Relaxed structures: Fm-3m TaN(100) on Cmcm ScSi(111)

8 cells of TaN(100) on 3 of ScSi(111), with [01-1] along [11-2]; the film is strained by +4.8% and +3.0% in the plane and −1.4% along its normal. The learned potential PET-MAD placed the film on the substrate, for up to three pairs of terminations. DFT then relaxed up to 6 Å on each side of the interface, with the rest of the substrate held and the rest of the film rigid, and the same atoms of each slab alone.

The interface (48 N, 30 Sc, 30 Si and 48 Ta atoms), relaxed in r2SCAN+rVV10:
156
Lattice="-3.8385 5.2041 0 -12.149 -5.2041 0 0 0 38.4" pbc="T T F"
Si -11.581 0.492 7.09
Si -6.252 0.492 7.09
Si -0.923 0.492 7.09
Sc -11.757 -2.211 7.396
Sc -6.428 -2.211 7.396
Sc -4.937 2.993 7.396
Si -9.095 -2.912 7.921
Sc -14.305 -0.116 7.906
Sc -8.976 -0.116 7.906
Sc -3.646 -0.116 7.906
Si -7.604 2.292 7.921
Si -2.275 2.292 7.921
Si -13.041 -2.056 9.761
Si -7.712 -2.056 9.761
Si -6.221 3.148 9.761
Sc -11.708 0.393 9.891
Sc -6.379 0.393 9.891
Sc -1.05 0.393 9.891
Sc -10.456 -2.785 10.46
Sc -8.965 2.419 10.46
Sc -3.636 2.419 10.46
Si -14.486 -0.338 10.625
Si -9.157 -0.338 10.625
Si -3.828 -0.338 10.625
Si -13.012 0.505 12.327
Si -7.683 0.505 12.327
Si -2.354 0.505 12.327
Sc -13.22 -2.251 12.48
Sc -7.891 -2.251 12.48
Sc -6.401 2.953 12.48
Sc -15.773 -0.231 13.056
Sc -10.444 -0.231 13.056
Sc -5.115 -0.231 13.056
Si -10.652 -2.987 13.209
Si -9.162 2.217 13.209
Si -3.833 2.217 13.209
Si -7.699 3.092 14.904
Si -9.212 -2.128 14.964
Si -2.373 3.076 14.981
Sc -13.224 0.334 15.103
Sc -7.903 0.337 15.076
Sc -2.576 0.333 15.1
Sc -11.938 -2.86 15.599
Sc -6.629 -2.834 15.575
Sc -5.122 2.369 15.627
Si -10.635 -0.393 15.818
Si -5.316 -0.379 15.777
Si -3.83 4.794 15.818
Si -9.228 0.441 17.616
Si -14.505 0.461 17.607
Sc -7.9 2.956 17.599
Si -3.868 0.488 17.662
Sc -9.448 -2.334 17.94
Sc -2.624 2.902 18.117
Si -6.745 -2.879 18.186
Si -12.129 -2.833 18.207
Sc -6.695 -0.241 18.176
Sc -11.905 -0.119 18.283
Sc -1.173 -0.117 18.268
Si -5.404 2.266 18.279
Ta -10.899 -4.297 20.202
N -9.741 -2.558 20.34
N -7.373 -0.717 20.414
Ta -9.496 -0.414 20.449
N -0.74 0.138 20.422
Ta -12.7 -2.013 20.523
N -11.849 -0.086 20.454
N -2.564 2.835 20.462
Ta -7.652 -3.134 20.562
Ta -5.408 -1.511 20.559
Ta -2.929 0.587 20.593
N -4.956 0.778 20.575
N -9.176 1.637 20.647
Ta -6.905 1.562 20.574
N -6.977 3.69 20.602
Ta -4.675 3.129 20.658
Ta -12.612 -4.437 22.506
Ta -10.345 -2.603 22.503
N -14.243 0.378 22.473
N -12.674 -2.127 22.633
Ta -7.398 -0.887 22.597
N -9.63 -0.497 22.586
Ta -11.972 -0.036 22.614
N -8.133 -2.983 22.682
N -5.075 -1.323 22.699
N -2.749 0.617 22.688
Ta -5.01 0.936 22.695
N -7.347 1.346 22.701
Ta -9.615 1.712 22.714
Ta -2.711 2.848 22.656
Ta -6.676 3.477 22.718
N -4.559 3.907 22.735
N -9.964 -2.63 24.702
N -0.557 0.53 24.731
Ta -7.751 -2.958 24.801
Ta -12.268 -2.285 24.769
N -14.541 -1.92 24.767
Ta -5.529 -1.317 24.794
N -7.708 -0.708 24.757
Ta -10.011 -0.44 24.752
N -12.236 0.003 24.766
Ta -14.396 0.487 24.761
N -4.836 0.781 24.822
Ta -2.667 1.002 24.809
Ta -7.003 1.427 24.809
N -9.247 1.679 24.811
Ta -4.668 3.146 24.753
N -6.922 3.708 24.819
N -7.968 -3.226 26.939
Ta -10.188 -2.879 26.903
N -12.445 -2.575 26.939
N -5.411 -1.274 26.939
Ta -7.631 -0.928 26.903
N -9.888 -0.624 26.939
Ta -12.108 -0.277 26.903
N -14.364 0.027 26.939
Ta -0.597 0.373 26.903
N -2.853 0.677 26.939
Ta -5.074 1.024 26.903
N -7.33 1.328 26.939
Ta -9.55 1.675 26.903
Ta -2.516 2.976 26.903
N -4.773 3.279 26.939
Ta -6.993 3.626 26.903
N -12.54 -4.583 29.032
N -9.983 -2.631 29.032
N -14.459 -1.981 29.032
N -7.425 -0.68 29.032
N -11.902 -0.029 29.032
N -4.868 1.272 29.032
N -9.345 1.922 29.032
N -6.787 3.874 29.032
Ta -7.742 -2.976 29.136
Ta -12.218 -2.325 29.136
Ta -5.184 -1.024 29.136
Ta -9.661 -0.374 29.136
Ta -14.137 0.277 29.136
Ta -2.627 0.927 29.136
Ta -7.103 1.578 29.136
Ta -4.546 3.529 29.136
Ta -10.1 -2.877 31.079
Ta -7.542 -0.925 31.079
Ta -12.019 -0.275 31.079
Ta -0.508 0.376 31.079
Ta -4.985 1.026 31.079
Ta -9.461 1.677 31.079
Ta -2.427 2.978 31.079
Ta -6.904 3.628 31.079
N -7.847 -3.172 31.375
N -12.324 -2.521 31.375
N -5.29 -1.22 31.375
N -9.766 -0.569 31.375
N -14.243 0.081 31.375
N -2.732 0.732 31.375
N -7.209 1.382 31.375
N -4.651 3.334 31.375

The strained slab of Fm-3m TaN(100) alone (48 N and 48 Ta atoms), relaxed in r2SCAN+rVV10:
96
Lattice="-3.8385 5.2041 0 -12.149 -5.2041 0 0 0 25.6" pbc="T T F"
N -10.163 -2.484 7.219
N -12.329 -0.042 7.199
N -4.641 0.703 7.286
N -12.617 -4.506 7.404
N -7.313 -0.994 7.413
N -9.621 1.668 7.365
N -2.455 3.093 7.393
N -6.797 3.134 7.469
Ta -7.943 -3.054 7.591
Ta -12.394 -2.282 7.603
Ta -5.171 -1.524 7.607
Ta -10.241 -0.366 7.561
Ta -14.353 0.633 7.575
Ta -6.71 1.002 7.674
Ta -2.528 0.992 7.703
Ta -4.598 2.872 7.659
Ta -10.268 -2.708 9.546
Ta -12.086 0.048 9.516
N -4.504 3.715 9.538
N -8.114 -2.89 9.614
N -12.446 -2.075 9.609
N -4.996 -1.48 9.587
N -9.748 -0.561 9.568
N -14.305 0.091 9.571
N -2.698 0.117 9.59
N -7.582 1.235 9.571
Ta -9.661 1.67 9.626
Ta -2.487 3.004 9.65
Ta -6.607 3.179 9.648
Ta -7.288 -0.892 9.679
Ta -4.735 0.738 9.664
Ta -0.522 0.662 9.677
Ta -7.715 -3.147 11.742
N -9.957 -2.699 11.699
Ta -5.392 -1.338 11.715
N -0.63 -0.127 11.749
N -12.286 -0.03 11.688
Ta -2.511 0.9 11.693
Ta -6.972 1.207 11.735
N -9.171 1.632 11.744
Ta -4.632 3.023 11.656
Ta -12.255 -2.346 11.764
N -7.785 -0.878 11.758
Ta -9.996 -0.426 11.78
Ta -14.491 0.409 11.754
N -4.614 0.641 11.769
N -2.388 3.205 11.775
N -6.913 3.478 11.769
N -7.926 -3.261 13.888
Ta -10.146 -2.914 13.852
N -12.403 -2.61 13.888
N -5.369 -1.309 13.888
Ta -7.589 -0.962 13.852
N -9.845 -0.658 13.888
Ta -12.065 -0.312 13.852
N -14.322 -0.008 13.888
Ta -0.555 0.339 13.852
N -2.811 0.643 13.888
Ta -5.031 0.989 13.852
N -7.288 1.293 13.888
Ta -9.508 1.64 13.852
Ta -2.474 2.941 13.852
N -4.73 3.245 13.888
Ta -6.95 3.591 13.852
N -12.498 -4.618 15.98
N -9.94 -2.666 15.98
N -14.417 -2.016 15.98
N -7.383 -0.715 15.98
N -11.86 -0.064 15.98
N -4.825 1.237 15.98
N -9.302 1.887 15.98
N -6.745 3.839 15.98
Ta -7.699 -3.011 16.084
Ta -12.176 -2.36 16.084
Ta -5.142 -1.059 16.084
Ta -9.618 -0.409 16.084
Ta -14.095 0.242 16.084
Ta -2.584 0.892 16.084
Ta -7.061 1.543 16.084
Ta -4.503 3.494 16.084
Ta -10.057 -2.912 18.028
Ta -7.5 -0.96 18.028
Ta -11.977 -0.31 18.028
Ta -0.466 0.341 18.028
Ta -4.942 0.991 18.028
Ta -9.419 1.642 18.028
Ta -2.385 2.943 18.028
Ta -6.862 3.593 18.028
N -7.805 -3.206 18.323
N -12.281 -2.556 18.323
N -5.247 -1.255 18.323
N -9.724 -0.604 18.323
N -14.2 0.046 18.323
N -2.69 0.697 18.323
N -7.166 1.347 18.323
N -4.609 3.299 18.323
